Relaxed surfaces of ThW6Cl6Br8S20N2H8 (P-1)

Miller indices refer to the conventional cell with roughly a = 9.2 Å, b = 9.4 Å, c = 15.0 Å, alpha = 100.4°, beta = 98.9°, gamma = 119.2°. A slab's termination, or an adsorbate's site, needn't be the most stable one. Unless it was free, the lattice is the bulk crystal's, which may come from another functional.

A (1-10) slab (16 Br, 12 Cl, 16 H, 4 N, 40 S, 2 Th and 12 W atoms), relaxed in r2SCAN+rVV10 with the first 76 atoms held:
102
Lattice="9.3348 0 0 4.5684 14.2847 0 0 0 35.7033" pbc="T T F"
Cl 8.122 12.577 12.028
Br 7.49 9.312 12.15
W 12.68 11.314 12.276
H 4.723 6.663 12.681
S 4.952 12.955 12.951
H 5.625 8.008 13.097
N 4.82 7.423 13.368
H 8.629 7.358 13.361
H 3.96 8 13.396
Br 11.469 9.417 13.551
Cl 2.403 1.673 13.7
S 8.42 3.2 13.722
Th 4.515 0.035 13.823
S 5.179 11.155 13.923
Cl 11.197 12.682 13.946
Br 2.13 4.938 14.095
H 9.639 6.355 14.25
N 8.779 6.932 14.278
H 4.97 6.997 14.285
H 7.974 6.347 14.549
S 8.647 1.4 14.694
H 8.876 7.692 14.965
W 10.254 3.041 15.37
Br 6.109 5.043 15.496
Cl 5.477 1.778 15.618
Cl 7.862 12.895 15.696
Br 8.058 9.683 15.868
W 7.68 3.088 16.077
S 3.299 7.448 16.311
S 9.222 4.804 16.543
Br 13.647 13.503 16.502
S 1.601 1.35 16.903
S 4.451 8.974 17.066
S 2.578 3.145 17.179
S 10.939 11.14 17.213
S 6.115 7.971 17.74
W 8.534 11.391 17.726
S 7.811 1.416 17.786
S 10.304 12.974 17.917
W 9.581 2.999 17.978
S 2.665 6.419 17.963
S 7.176 3.25 18.49
S 6.202 11.245 18.524
S 4.329 5.416 18.637
S 7.179 13.04 18.8
Br 4.467 0.887 19.202
S 8.893 9.586 19.16
S 5.481 6.942 19.392
W 10.435 11.302 19.626
Br 10.057 4.707 19.836
Cl 0.918 1.495 20.007
Cl 12.638 12.612 20.086
Br 12.006 9.347 20.208
W 7.861 11.349 20.334
H 9.239 6.698 20.739
S 9.468 12.99 21.009
H 10.14 8.043 21.154
H 3.81 7.393 21.418
N 9.336 7.459 21.425
H 8.476 8.035 21.453
Br 6.65 9.452 21.609
Cl 6.918 1.708 21.758
S 3.601 3.235 21.78
Th 9.031 0.07 21.881
S 9.695 11.19 21.981
Cl 6.377 12.717 22.003
Br 6.646 4.973 22.152
H 4.82 6.39 22.308
N 3.96 6.967 22.336
H 9.486 7.032 22.343
H 3.155 6.382 22.607
S 3.828 1.435 22.752
H 4.057 7.727 23.022
W 5.434 3.076 23.427
Br 10.624 5.078 23.553
Cl 0.658 1.813 23.675
Br 12.701 10.791 7.367
S 6.434 11.07 9.145
W 4.015 11.344 9.671
S 5.756 12.96 9.801
S 11.005 11.16 10.46
S 11.981 13.01 10.675
Br 9.266 0.831 11.058
S 4.374 9.536 11.077
W 5.926 11.278 11.551
Cl 5.611 1.426 11.948
Cl 12.509 12.962 23.76
W 2.854 3.116 24.151
S 4.405 4.861 24.616
S 9.471 9.059 24.736
Br 8.844 13.541 24.672
S 6.127 1.383 25.037
S 6.317 8.438 24.959
S 7.116 3.23 25.236
S 7.678 9.973 25.203
S 3.023 1.448 25.916
W 4.768 3.066 26.031
S 8.42 6.298 26.075
S 9.808 7.802 26.341
S 2.345 3.341 26.558
S 6.646 7.219 26.593
Br 5.424 3.796 28.286

A (-111) slab (16 Br, 12 Cl, 16 H, 4 N, 40 S, 2 Th and 12 W atoms), relaxed in r2SCAN+rVV10 with the first 44 atoms held:
102
Lattice="9.3348 0 0 -0.2509 16.4312 0 0 0 30.6127" pbc="T T F"
W 7.68 7.748 12.271
S 2.665 11.576 12.282
Cl 5.477 6.381 12.513
Cl 6.628 2.615 12.714
Br 2.671 15.229 12.802
S 2.578 8.338 13.204
S 5.481 12.733 13.27
S 0.611 1.273 13.443
S 4.329 11.032 13.361
S 1.601 6.639 13.843
W 0.246 8.602 13.971
Br 6.65 16.007 13.971
Cl 3.294 3.659 14.135
S 7.176 9.073 14.295
H 0.806 14.556 14.266
Br 9.079 4.584 14.539
H 8.476 14.696 14.53
S 7.811 7.129 14.581
H -0.096 13.18 14.564
Br 0.722 11.002 14.753
H 3.81 14.119 14.815
N 0.001 14.18 14.789
N 3.96 14.197 15.824
H 0.151 14.258 15.798
Br 3.489 0.944 15.86
S 5.735 4.817 16.032
H 4.057 15.197 16.049
Br 4.467 7.362 16.074
H 4.82 13.681 16.082
S 6.37 2.873 16.318
H 3.155 13.821 16.347
Cl 0.918 8.287 16.477
W 3.965 3.344 16.641
Br 6.646 12.37 16.641
S 2.611 5.307 16.769
S 3.601 10.673 17.169
S 9.218 0.914 17.252
S 7.815 15.645 17.342
S 1.633 3.608 17.409
Br 1.29 13.149 17.811
Cl 6.918 9.331 17.898
Cl 8.069 5.565 18.099
S 1.547 0.37 18.331
W 5.867 4.198 18.341
H 8.293 10.045 7.864
Br 7.922 13.722 8.306
N 8.53 10.237 8.834
S 1.196 0.777 8.954
Br -0.006 3.279 8.953
H 8.63 11.251 8.954
H 0.086 9.751 9.077
Cl 5.637 4.235 9.415
S 1.615 15.231 9.354
H 7.753 9.895 9.454
Br 2.019 8.483 9.567
S 7.441 1.289 9.659
W 8.539 15.75 9.668
S 8.404 6.686 10.144
S 4.467 13.301 10.21
S 3.339 11.573 10.317
S 6.19 16.021 10.399
Cl 2.386 5.405 10.809
Br 6.077 9.128 10.761
Cl 3.553 1.534 11.033
W 1.357 0.206 11.324
S 6.14 12.813 11.314
S 0.399 2.371 11.696
Th 4.514 4.003 11.708
W 0.913 7.375 11.657
S -0.126 9.497 11.836
S 8.88 14.909 11.794
W 8.099 0.62 11.908
S 8.646 5.585 11.883
S 4.9 6.362 18.729
W 5.448 11.326 18.705
S 4.338 2.449 18.776
S 4.416 13.468 18.818
Th 9.032 7.943 18.905
S 3.813 9.575 18.917
W 3.299 4.571 18.956
W 2.854 11.74 19.288
S 7.155 15.564 19.299
Cl 0.658 10.412 19.58
Cl 1.826 6.541 19.804
Br 7.47 2.819 19.851
S 7.106 12.356 20.214
S 0.873 0.373 20.296
S 8.829 15.077 20.403
S 5.143 5.26 20.469
W 4.757 12.627 20.945
Br 2.193 3.464 21.046
S 6.105 10.657 20.954
H 5.794 2.051 21.159
Cl 7.909 7.711 21.197
S 2.346 13.146 21.259
H 4.126 2.195 21.535
H 4.917 0.696 21.658
Br 4.218 8.667 21.66
S 3.016 11.169 21.659
N 5.017 1.709 21.778
Br 5.374 14.655 22.307
H 5.253 1.901 22.748

A (-211) slab (24 Br, 18 Cl, 24 H, 6 N, 60 S, 3 Th and 18 W atoms), relaxed in r2SCAN+rVV10 with the first 100 atoms held:
153
Lattice="14.9975 0 0 -4.278 15.7151 0 0 0 33.0022" pbc="T T F"
S 3.873 1.058 12.146
S -1.959 15.413 12.138
S 5.255 12.29 12.285
H 6.793 6.396 12.369
S 10.43 1.655 12.57
W 11.796 3.561 12.798
S -1.07 12.389 12.916
W 0.088 14.478 12.92
Cl 11.833 9.669 13.135
S 2.769 5.665 13.227
H 5.631 7.276 13.227
Cl 12.646 5.989 13.294
N 6.433 6.632 13.296
Br 3.821 8.946 13.333
S 7.06 12.135 13.258
S 0.938 12.2 13.35
W 12.535 1.081 13.455
Br 9.62 4.709 13.598
Cl 0.518 8.671 13.639
S 4.082 13.387 13.555
H 6.145 5.764 13.782
H 7.187 7.104 13.815
S 13.848 3.023 13.906
Br 8.834 8.757 13.879
H 7.785 1.426 14.545
S 1.124 5.507 14.453
Br 1.86 15.488 14.48
H 8.826 2.766 14.577
Cl 10.176 15.574 14.721
Br 5.352 3.82 14.762
S 6.611 10.858 14.805
W 2.437 7.448 14.904
S 9.756 12.045 15.01
Br 6.873 15.299 15.027
H 9.341 1.254 15.132
N 8.539 1.898 15.063
Cl 2.326 2.541 15.066
S 12.203 2.865 15.133
S 3.634 12.11 15.102
Cl -1.14 14.576 15.225
W 10.606 9.767 15.44
S 11.764 11.856 15.444
W 3.176 4.968 15.561
S 4.541 6.875 15.789
H 8.179 2.134 15.991
S 5.438 11.954 16.074
S 11.099 7.471 16.214
S -2.345 8.831 16.221
Br -0.638 11.102 16.362
Th 1.409 0.448 16.459
Br -0.822 5.51 16.556
S 0.885 7.78 16.697
S 2.438 9.14 16.705
S 8.099 4.657 16.844
H 5.359 14.477 16.928
S 8.996 9.736 17.129
W 10.361 11.643 17.357
S 1.774 4.755 17.475
W 2.931 6.845 17.479
Cl -0.321 2.035 17.693
S 9.903 4.501 17.816
S 1.335 13.747 17.786
H 4.196 15.358 17.786
Br 6.664 1.313 17.891
S 3.781 4.566 17.909
Cl -3.786 14.07 17.852
N 4.998 14.713 17.855
W 11.1 9.163 18.014
S 6.926 5.754 18.113
Cl 3.362 1.038 18.198
Br 8.185 12.791 18.157
H 4.711 13.845 18.341
Br 11.677 1.123 18.438
H 5.753 15.185 18.373
S -2.584 11.104 18.465
Br 4.703 7.855 19.039
S -0.31 13.589 19.012
H 6.35 9.508 19.104
H 7.392 10.848 19.136
Cl -1.978 7.94 19.28
Br 3.918 11.902 19.321
S 9.455 3.224 19.364
W 1.003 15.53 19.463
S 12.6 4.412 19.568
Br 9.717 7.665 19.586
N 7.104 9.98 19.622
Cl 0.891 10.623 19.625
S 6.477 4.477 19.661
H 7.906 9.335 19.691
S 10.768 10.947 19.692
Cl 1.704 6.943 19.784
W 13.449 2.133 19.999
S -0.39 4.223 20.002
W 1.742 13.05 20.12
S 3.107 14.957 20.348
H 6.744 10.216 20.55
S 8.282 4.321 20.633
S 0.499 1.198 20.78
S 9.664 15.553 20.772
Br 2.206 3.468 20.921
H 3.749 14.191 7.701
S 0.017 13.345 8.643
Br 4.795 1.078 8.736
N 3.549 14.398 8.676
H 2.746 15.037 8.731
Br 10.665 0.762 8.947
H 4.372 14.856 9.091
H 3.316 13.503 9.185
S -1.733 13.204 9.837
Cl 11.802 7.598 9.945
Br 2.605 11.582 10.151
S 11.133 3.964 10.445
Cl -0.443 10.262 10.389
W -0.37 15.097 10.361
Cl 0.361 6.547 10.619
S 13.192 3.74 10.808
W 11.992 1.679 10.895
W 0.348 12.613 10.979
S 1.725 14.543 11.236
S 14.057 0.725 11.58
Br 0.771 2.957 11.672
Th -1.402 8.046 11.749
S 8.179 15.075 11.67
Br 11.317 13.129 11.812
Th -0.057 8.57 21.162
S 3.758 0.168 21.341
S 5.36 1.533 21.254
Br -2.25 13.659 21.253
S 7.262 13.064 21.614
S 11.821 2.074 21.692
W 13.199 4.005 21.936
W 1.547 14.928 22.025
S 0.343 12.867 22.11
Cl -1.835 10.055 22.301
Cl -1.01 6.354 22.527
S 8.881 10.409 22.488
S 2.401 12.641 22.473
W 13.922 1.525 22.558
S 8.984 12.47 22.597
Br 10.947 5.027 22.792
S 5.644 10.571 22.84
S 0.301 3.419 23.044
Cl 1.746 9.026 22.96
S 5.769 12.639 22.974
H 10.237 3.095 23.745
H 9.188 1.736 23.819
S 7.355 9.942 23.81
Br 7.189 0.115 23.957
H 10.809 1.562 24.203
N 10.001 2.198 24.248
Br 8.729 15.596 24.228
S 13.589 3.295 24.273
H 9.784 2.4 25.221

A (01-2) slab (16 Br, 12 Cl, 16 H, 4 N, 40 S, 2 Th and 12 W atoms), relaxed in r2SCAN+rVV10 with the first 36 atoms held:
102
Lattice="9.2368 0 0 2.3858 18.7194 0 0 0 27.4406" pbc="T T F"
S 6.405 5.737 11.434
H 1.662 2.303 11.455
S 9.108 0.155 11.577
Cl 4.907 14.753 11.767
W 1.878 8.426 11.913
Br 1.365 5.89 11.962
S 9.734 10.365 12.156
Br 8.214 18.22 12.177
S 4.268 7.988 12.28
N 2.056 2.249 12.412
H 2.928 2.782 12.448
H 2.215 1.263 12.669
S 10.801 15.915 12.653
S 3.543 9.819 12.894
Cl 8.083 13.552 13.035
H 1.406 2.664 13.094
Br 2.277 12.361 13.189
Br 4.692 17.635 13.416
Br 4.533 4.015 14.024
H 5.433 0.267 14.346
Br 6.948 9.289 14.252
Cl 1.142 8.098 14.405
S 5.682 11.831 14.546
H 4.624 1.668 14.772
S 7.66 5.735 14.787
H 3.911 0.149 14.992
N 4.783 0.682 15.029
S 4.956 13.662 15.16
Br 1.011 3.43 15.263
S 8.727 11.284 15.284
W 7.347 13.224 15.527
Br 7.86 15.759 15.478
Cl 4.318 6.897 15.674
S 6.968 2.776 15.863
H 5.177 0.628 15.985
S 2.82 15.913 16.006
Br 9.36 9.433 7.649
Br 2.405 14.653 7.943
H 8.548 5.768 8.313
Cl 5.776 13.439 8.272
S 10.392 17.098 8.252
H 8.942 7.429 8.422
S 3.158 11.006 8.552
Br 0.959 2.159 8.786
S 7.218 0.219 8.944
N 8.625 6.567 8.937
Br 5.683 8.628 8.973
S 4.16 16.57 8.985
H 7.702 6.768 9.344
W 2.766 18.486 9.332
Cl 9.084 12.224 9.413
S 2.388 8.023 9.637
S 5.107 2.486 9.691
H 9.28 6.342 9.7
S 4.983 5.714 9.927
W 10.514 10.097 9.881
Cl 7.979 15.881 9.915
S 5.117 18.132 10.037
S 3.849 4.017 10.27
S 2.862 11.822 10.434
W 3.855 9.646 10.512
Th 6.955 13.43 10.537
W 10.062 17.228 10.668
S 11.099 15.077 10.77
S 7.651 4.156 10.896
S 6.507 2.479 11.219
S 8.773 8.83 11.152
Cl 5.987 11.022 11.191
W 3.432 16.823 11.295
W 5.793 4.827 16.146
S 0.332 0.452 16.221
Cl 3.238 10.628 16.25
S 9.688 12.82 16.288
S 10.81 17.494 16.545
S 7.363 6.573 16.67
W 8.4 4.422 16.772
Th 2.27 8.22 16.904
W 5.37 12.004 16.929
S 6.363 9.828 17.006
S 5.376 17.633 17.171
S 4.108 3.518 17.403
Cl 1.246 5.769 17.526
S 4.242 15.936 17.514
W 7.948 11.553 17.559
S 1.732 0.444 17.75
H 9.181 15.308 17.74
S 6.837 13.627 17.804
Cl 9.378 9.426 18.028
W 6.459 3.164 18.108
H 10.759 14.882 18.096
S 8.858 2.711 18.496
S 5.065 5.08 18.456
Br 3.542 13.022 18.468
N 9.837 15.083 18.504
Br 5.88 0.772 18.655
S 6.067 10.644 18.888
H 9.519 14.221 19.019
H 9.914 15.882 19.128
S 8.07 4.551 19.189
Cl 3.449 8.211 19.169
Br 6.82 6.997 19.498
Br 9.102 12.217 19.792

A (001) slab (8 Br, 6 Cl, 8 H, 2 N, 20 S, 1 Th and 6 W atoms), relaxed in r2SCAN+rVV10 with the first 28 atoms held:
51
Lattice="9.2368 0 0 4.5634 8.1433 0 0 0 32.1967" pbc="T T F"
S 0.454 0.506 12.297
S 6.14 3.922 12.267
W 7.999 2.303 12.419
S 9.532 7.292 12.367
W 5.412 1.573 12.517
W 11.922 7.855 12.463
Cl 9.482 3.997 13.727
Cl 3.421 5.741 13.823
Cl 3.319 1.976 14.029
S 8.739 0.78 14.101
S 6.45 3.02 14.098
S 10.257 8.006 14.161
Br 6.852 6.628 14.634
Th 2.288 3.955 15.462
Br 6.96 1.282 16.29
S 7.362 4.889 16.826
S 5.073 7.13 16.824
S 8.118 8.047 16.764
Cl 10.493 5.934 16.895
Cl 10.391 2.168 17.101
Cl 4.33 3.913 17.197
W 8.4 6.336 18.408
W 1.89 0.055 18.461
W 5.812 5.607 18.505
S 4.28 0.618 18.557
S 13.357 7.403 18.627
S 7.672 3.987 18.657
Br 10.26 5.84 20.108
H 0.988 0.487 8.308
N 0.866 0.551 9.314
H 9.678 1.478 9.562
H 4.822 7.916 9.648
H 1.789 0.535 9.777
Br 9.191 3.516 10.442
Br 12.541 6.234 10.51
S 6.85 1.18 10.688
Br 3.602 1.977 10.69
S 6.97 6.722 20.241
Br 1.329 1.685 20.421
Br 4.536 4.429 20.425
S 6.453 1.581 20.965
H 4.232 6.341 21.448
H 12.282 7.529 21.38
H 4.646 8.013 21.455
N 13.2 7.3 21.781
S 5.051 0.457 22.007
S 7.719 2.311 22.446
H 13.134 7.331 22.795
S 3.94 1.87 23.034
S 6.575 3.644 23.52
S 5.238 2.449 24.536

A (101) slab (16 Br, 12 Cl, 16 H, 4 N, 40 S, 2 Th and 12 W atoms), relaxed in r2SCAN+rVV10 with the first 38 atoms held:
102
Lattice="9.389 0 0 2.0976 18.7011 0 0 0 27.4936" pbc="T T F"
S 6.539 5.765 11.573
Cl 9.119 14.567 11.681
S 0.063 0.119 11.798
S 5.079 2.868 11.838
H 2.481 3.459 11.823
Br 2.928 5.984 11.87
W 2.613 8.539 11.879
N 1.772 2.744 12.003
H 2.24 1.837 12.182
S 9.602 8.076 12.238
S 4.007 10.459 12.209
S 6.819 3.854 12.277
Br 5.413 18.499 12.402
S 3.003 15.852 12.736
H 1.23 3.04 12.826
S 10.313 9.899 12.875
Cl 5.836 13.726 13.144
Br 2.245 12.407 13.301
Br 9.153 17.182 13.564
Br 9.416 4.709 13.929
Br 6.936 9.484 14.193
Cl 3.345 8.165 14.35
S 8.257 11.991 14.618
H 5.853 0.149 14.668
S 6.178 6.039 14.757
Br 3.767 3.392 15.092
S 2.362 18.037 15.217
H 4.843 1.353 15.311
S 5.174 11.432 15.284
S 8.968 13.814 15.256
N 5.311 0.446 15.491
W 6.567 13.351 15.614
Br 6.253 15.906 15.623
S 2.004 0.322 15.655
S 7.02 3.071 15.696
H 6.7 18.432 15.67
Cl 9.451 7.324 15.812
S 2.642 16.126 15.921
Br 4.511 9.652 7.763
Br 2.238 14.818 7.957
Cl 7.979 13.721 8.294
S 3.456 17.205 8.426
S 1.372 11.158 8.554
Br 8.646 2.257 8.923
Br 8.35 8.481 8.964
S 4.701 4.492 9.113
S 9.808 16.647 9.056
S 2.116 0.347 9.198
H 9.527 4.831 9.397
S 6.417 5.553 9.497
H 9.292 6.508 9.545
Cl 4.672 12.441 9.533
W 11.193 18.542 9.513
S 2.2 8.182 9.577
S 5.11 2.587 9.788
W 3.27 10.24 9.897
N 9.58 5.626 10.035
Cl 5.899 16.062 10.247
S 8.84 18.142 10.191
H 1.144 5.732 10.441
W 10.06 9.741 10.474
S 1.639 11.925 10.456
Th 6.876 13.502 10.592
H 8.91 5.482 10.8
S 2.769 15.098 10.811
W 3.721 17.291 10.854
Cl 7.851 11.042 11.021
H 1.143 2.639 11.203
S 4.957 8.923 11.161
W 10.507 16.744 11.384
W 8.063 5.147 16.109
H 5.939 0.551 16.291
S 4.223 12.967 16.332
Cl 1.33 10.849 16.473
W 5.459 4.599 16.64
S 6.411 6.792 16.683
H 9.66 16.409 16.693
Th 2.305 8.388 16.901
S 7.541 9.965 17.037
W 8.509 12.15 17.02
H 8.037 16.158 17.053
Cl 3.282 5.829 17.247
S 9.73 3.748 17.303
N 8.99 16.265 17.458
W 5.911 11.65 17.596
S 1.973 0.603 17.705
S 6.98 13.709 17.916
H 9.278 15.382 17.949
W 7.377 3.349 17.981
Cl 4.508 9.45 17.961
S 2.763 16.338 17.997
H 9.042 17.06 18.097
S 4.967 2.842 18.296
S 8.761 5.244 18.437
S 4.479 17.399 18.381
Br 10.219 13.409 18.53
Br 7.826 0.933 18.57
S 7.808 10.733 18.94
S 5.724 4.686 19.068
Cl 1.201 8.169 19.199
Br 6.943 7.073 19.537
Br 4.67 12.239 19.731

A (001) slab (16 Br, 12 Cl, 16 H, 4 N, 40 S, 2 Th and 12 W atoms), relaxed in r2SCAN+rVV10 with the first 57 atoms held:
102
Lattice="9.2368 0 0 4.5634 8.1433 0 0 0 46.4813" pbc="T T F"
Th 2.288 3.955 15.462
Br 6.96 1.282 16.29
S 7.362 4.889 16.826
S 5.073 7.13 16.824
S 8.118 8.047 16.764
Cl 10.493 5.934 16.895
Cl 10.391 2.168 17.101
Cl 4.33 3.913 17.197
W 8.4 6.336 18.408
W 1.89 0.055 18.461
W 5.812 5.607 18.505
S 4.28 0.618 18.557
S 13.357 7.403 18.627
S 7.672 3.987 18.657
Br 10.26 5.84 20.108
S 6.979 6.72 20.219
Br 1.377 1.731 20.364
Br 4.545 4.516 20.463
S 6.417 1.427 20.822
H 0.626 0.059 21.78
S 5.019 0.303 21.828
H 4.636 6.604 21.771
H 10.655 4.68 22.095
S 7.644 2.059 22.345
H 2.94 4.111 22.422
N 4.795 7.437 22.356
H 13.16 7.754 22.787
S 3.892 1.662 22.864
N 11.304 4.427 22.852
H 5.445 7.184 23.114
S 6.517 3.418 23.381
H 10.911 3.662 23.429
H 11.464 5.261 23.438
S 5.12 2.294 24.387
Br 11.555 7.348 24.746
Br 10.159 1.991 24.845
S 9.12 5.144 24.99
Br 5.84 6.025 25.101
S 2.742 4.461 26.582
S 8.427 7.877 26.552
S 7.256 3.104 26.651
W 9.646 3.666 26.748
W 10.287 6.258 26.704
W 7.7 5.528 26.801
Cl 11.769 7.952 28.012
Cl 1.146 1.553 28.108
Cl 5.607 5.931 28.314
S 7.981 3.818 28.445
S 11.027 4.734 28.385
S 8.738 6.975 28.383
Br 4.576 2.44 28.918
Th 4.575 7.91 29.747
Br 9.247 5.236 30.575
S 5.842 3.858 31.048
S 5.086 0.701 31.11
S 2.797 2.942 31.108
Cl 8.217 1.745 31.18
H 0.974 0.617 8.303
N 0.891 0.667 9.314
H 9.706 1.582 9.589
H 1.834 0.652 9.739
H 4.871 8.018 9.66
Br 3.714 1.937 10.46
Br 9.242 3.653 10.513
Br 12.736 6.291 10.501
S 6.982 1.23 10.623
S 6.069 3.953 12.185
S 9.623 7.247 12.182
S 0.525 0.65 12.362
W 5.431 1.558 12.362
W 7.994 2.394 12.413
W 12.013 7.906 12.412
Cl 3.253 2.048 13.819
Cl 9.394 4.098 13.828
Cl 3.433 5.764 13.823
S 6.337 3.039 14.024
S 10.23 7.98 14.017
S 8.709 0.873 14.146
Br 6.857 6.645 14.599
Cl 12.668 6.149 31.438
Cl 6.665 7.819 31.414
W 6.112 2.155 32.735
W 3.522 1.391 32.79
W 4.152 4.003 32.775
S 1.798 3.191 32.9
S 6.548 4.593 32.877
S 9.972 7.925 32.956
Br 7.927 1.72 34.525
S 4.647 2.51 34.542
Br 2.211 0.2 34.664
Br 3.571 5.61 34.742
S 8.719 5.542 35.314
H 1.907 2.113 35.71
H 9.947 3.293 35.668
H 2.309 3.786 35.734
N 10.871 3.066 36.057
S 7.273 4.48 36.366
S 9.987 6.258 36.795
H 10.817 3.079 37.072
S 6.191 5.945 37.348
S 8.873 7.666 37.807
S 7.487 6.546 38.842
